Relaxed surfaces of Mn5GeB2 (I4/mcm)

Miller indices refer to the conventional cell with roughly a = 5.6 Å, c = 10.5 Å. A slab's termination, or an adsorbate's site, needn't be the most stable one. Unless it was free, the lattice is the bulk crystal's, which may come from another functional.

A (001) slab (8 B, 4 Ge and 20 Mn atoms, net moment 39.9 μB), relaxed in RPBE:
32
Lattice="5.6685 0 0 0 5.6685 0 0 0 24.8946" pbc="T T F"
Ge 0 0 7.079
Mn 1.849 1.009 8.388
Mn 4.66 1.849 8.388
Mn 1.009 3.82 8.388
Mn 3.82 4.66 8.388
Mn 0 0 9.789
B 3.498 0.672 9.777
B 0.672 2.171 9.777
Mn 2.834 2.834 9.79
B 4.997 3.498 9.777
B 2.171 4.997 9.777
Mn 1.867 0.957 11.175
Mn 4.712 1.867 11.175
Mn 0.957 3.801 11.175
Mn 3.801 4.712 11.175
Ge 2.834 2.834 12.435
Ge 0 0 12.459
Mn 3.791 0.967 13.719
Mn 0.967 1.878 13.719
Mn 4.702 3.791 13.719
Mn 1.878 4.702 13.719
Mn 0 0 15.105
B 2.163 0.663 15.118
B 5.005 2.163 15.118
Mn 2.834 2.834 15.106
B 0.663 3.506 15.118
B 3.506 5.005 15.118
Mn 3.843 0.985 16.507
Mn 0.985 1.825 16.507
Mn 4.683 3.843 16.507
Mn 1.825 4.683 16.507
Ge 2.834 2.834 17.815

A (001) slab with H added as an adsorbate (16 B, 8 Ge, 1 H and 40 Mn atoms, net moment 80.1 μB), relaxed in RPBE with the first 34 atoms held:
65
Lattice="5.6685 5.6685 0 -5.6685 5.6685 0 0 0 24.8946" pbc="T T F"
Ge 0 0 5.829
Ge 0 5.669 5.829
Mn -1.009 1.849 7.138
Mn 1.009 3.82 7.138
Mn -1.849 4.66 7.138
Mn 3.82 4.66 7.138
Mn -3.82 6.677 7.138
Mn 1.849 6.677 7.138
Mn -1.009 7.517 7.138
Mn 1.009 9.488 7.138
Mn 0 0 8.539
B 0.672 2.171 8.527
Mn -2.834 2.834 8.54
Mn 2.834 2.834 8.54
B -0.672 3.498 8.527
B -3.498 4.997 8.527
B 2.171 4.997 8.527
Mn 0 5.669 8.539
B -2.171 6.34 8.527
B 3.498 6.34 8.527
B 0.672 7.839 8.527
B -0.672 9.166 8.527
Mn -0.957 1.867 9.925
Mn 0.957 3.801 9.925
Mn -1.867 4.712 9.925
Mn 3.801 4.712 9.925
Mn -3.801 6.625 9.925
Mn 1.867 6.625 9.925
Mn -0.957 7.536 9.925
Mn 0.957 9.47 9.925
Ge 0 0 11.209
Ge -2.834 2.834 11.185
Ge 2.834 2.834 11.185
Ge 0 5.669 11.209
Mn 0.965 1.874 12.468
Mn -0.971 3.794 12.468
Mn -3.795 4.704 12.468
Mn 1.875 4.698 12.468
Mn -1.875 6.639 12.468
Mn 3.795 6.633 12.468
Mn 0.97 7.544 12.467
Mn -0.965 9.464 12.468
Mn 0 0 13.891
B -0.667 2.175 13.862
Mn -2.835 2.835 13.856
Mn 2.834 2.834 13.857
B 0.66 3.507 13.868
B -2.163 5.009 13.868
B 3.494 5.002 13.862
Mn 0 5.669 13.854
B -3.494 6.336 13.862
B 2.161 6.329 13.867
B -0.661 7.831 13.867
B 0.666 9.163 13.861
Mn 0.996 1.841 15.247
Mn -3.828 4.672 15.246
Mn 3.826 6.665 15.248
Mn -0.996 9.496 15.247
Mn -0.986 3.851 15.266
Mn 1.818 4.684 15.266
Mn -1.819 6.655 15.266
Mn 0.985 7.488 15.265
H -5.667 5.668 15.634
Ge -2.836 2.835 16.563
Ge 2.834 2.835 16.563

A (001) slab with N added as an adsorbate (16 B, 8 Ge, 40 Mn and 1 N atoms, net moment 78.9 μB), relaxed in RPBE with the first 34 atoms held:
65
Lattice="5.6685 5.6685 0 -5.6685 5.6685 0 0 0 24.8946" pbc="T T F"
Ge 0 0 5.829
Ge 0 5.669 5.829
Mn -1.009 1.849 7.138
Mn 1.009 3.82 7.138
Mn -1.849 4.66 7.138
Mn 3.82 4.66 7.138
Mn -3.82 6.677 7.138
Mn 1.849 6.677 7.138
Mn -1.009 7.517 7.138
Mn 1.009 9.488 7.138
Mn 0 0 8.539
B 0.672 2.171 8.527
Mn -2.834 2.834 8.54
Mn 2.834 2.834 8.54
B -0.672 3.498 8.527
B -3.498 4.997 8.527
B 2.171 4.997 8.527
Mn 0 5.669 8.539
B -2.171 6.34 8.527
B 3.498 6.34 8.527
B 0.672 7.839 8.527
B -0.672 9.166 8.527
Mn -0.957 1.867 9.925
Mn 0.957 3.801 9.925
Mn -1.867 4.712 9.925
Mn 3.801 4.712 9.925
Mn -3.801 6.625 9.925
Mn 1.867 6.625 9.925
Mn -0.957 7.536 9.925
Mn 0.957 9.47 9.925
Ge 0 0 11.209
Ge -2.834 2.834 11.185
Ge 2.834 2.834 11.185
Ge 0 5.669 11.209
Mn 0.965 1.886 12.467
Mn -0.974 3.805 12.486
Mn -3.783 4.703 12.467
Mn 1.864 4.695 12.486
Mn -1.864 6.642 12.486
Mn 3.783 6.634 12.467
Mn 0.974 7.532 12.486
Mn -0.965 9.451 12.467
Mn 0 0 13.767
B -0.675 2.189 13.857
Mn -2.834 2.834 13.874
Mn 2.834 2.834 13.874
B 0.666 3.485 13.904
B -2.184 5.002 13.904
B 3.479 4.994 13.857
Mn 0 5.669 13.867
B -3.479 6.344 13.857
B 2.184 6.335 13.904
B -0.666 7.852 13.904
B 0.675 9.148 13.857
Mn 0.947 1.719 15.294
Mn -0.982 3.851 15.275
Mn -3.949 4.721 15.294
Mn 1.817 4.686 15.275
Mn 3.949 6.616 15.294
Mn -1.817 6.651 15.275
Mn 0.982 7.486 15.275
Mn -0.947 9.618 15.294
N 0 0 15.705
Ge -2.834 2.834 16.532
Ge 2.834 2.834 16.532

A (001) slab (16 B, 8 Ge and 40 Mn atoms, net moment 79.9 μB), relaxed in RPBE with the first 34 atoms held:
64
Lattice="5.6685 5.6685 0 -5.6685 5.6685 0 0 0 24.8946" pbc="T T F"
Ge 0 0 5.829
Ge 0 5.669 5.829
Mn -1.009 1.849 7.138
Mn 1.009 3.82 7.138
Mn -1.849 4.66 7.138
Mn 3.82 4.66 7.138
Mn -3.82 6.677 7.138
Mn 1.849 6.677 7.138
Mn -1.009 7.517 7.138
Mn 1.009 9.488 7.138
Mn 0 0 8.539
B 0.672 2.171 8.527
Mn -2.834 2.834 8.54
Mn 2.834 2.834 8.54
B -0.672 3.498 8.527
B -3.498 4.997 8.527
B 2.171 4.997 8.527
Mn 0 5.669 8.539
B -2.171 6.34 8.527
B 3.498 6.34 8.527
B 0.672 7.839 8.527
B -0.672 9.166 8.527
Mn -0.957 1.867 9.925
Mn 0.957 3.801 9.925
Mn -1.867 4.712 9.925
Mn 3.801 4.712 9.925
Mn -3.801 6.625 9.925
Mn 1.867 6.625 9.925
Mn -0.957 7.536 9.925
Mn 0.957 9.47 9.925
Ge 0 0 11.209
Ge -2.834 2.834 11.185
Ge 2.834 2.834 11.185
Ge 0 5.669 11.209
Mn 0.968 1.88 12.469
Mn -0.968 3.791 12.467
Mn -3.789 4.701 12.469
Mn 1.877 4.701 12.467
Mn -1.877 6.636 12.467
Mn 3.789 6.637 12.469
Mn 0.968 7.546 12.467
Mn -0.968 9.457 12.469
Mn 0 0 13.849
B -0.663 2.162 13.865
Mn -2.834 2.834 13.854
Mn 2.834 2.834 13.854
B 0.662 3.505 13.866
B -2.164 5.006 13.866
B 3.507 5.005 13.865
Mn 0 5.669 13.852
B -3.507 6.332 13.865
B 2.164 6.331 13.866
B -0.662 7.832 13.866
B 0.663 9.175 13.865
Mn 0.982 1.822 15.258
Mn -0.986 3.843 15.253
Mn -3.847 4.686 15.258
Mn 1.826 4.683 15.253
Mn -1.826 6.654 15.253
Mn 3.847 6.651 15.258
Mn 0.986 7.494 15.253
Mn -0.982 9.515 15.258
Ge -2.834 2.834 16.564
Ge 2.834 2.834 16.564
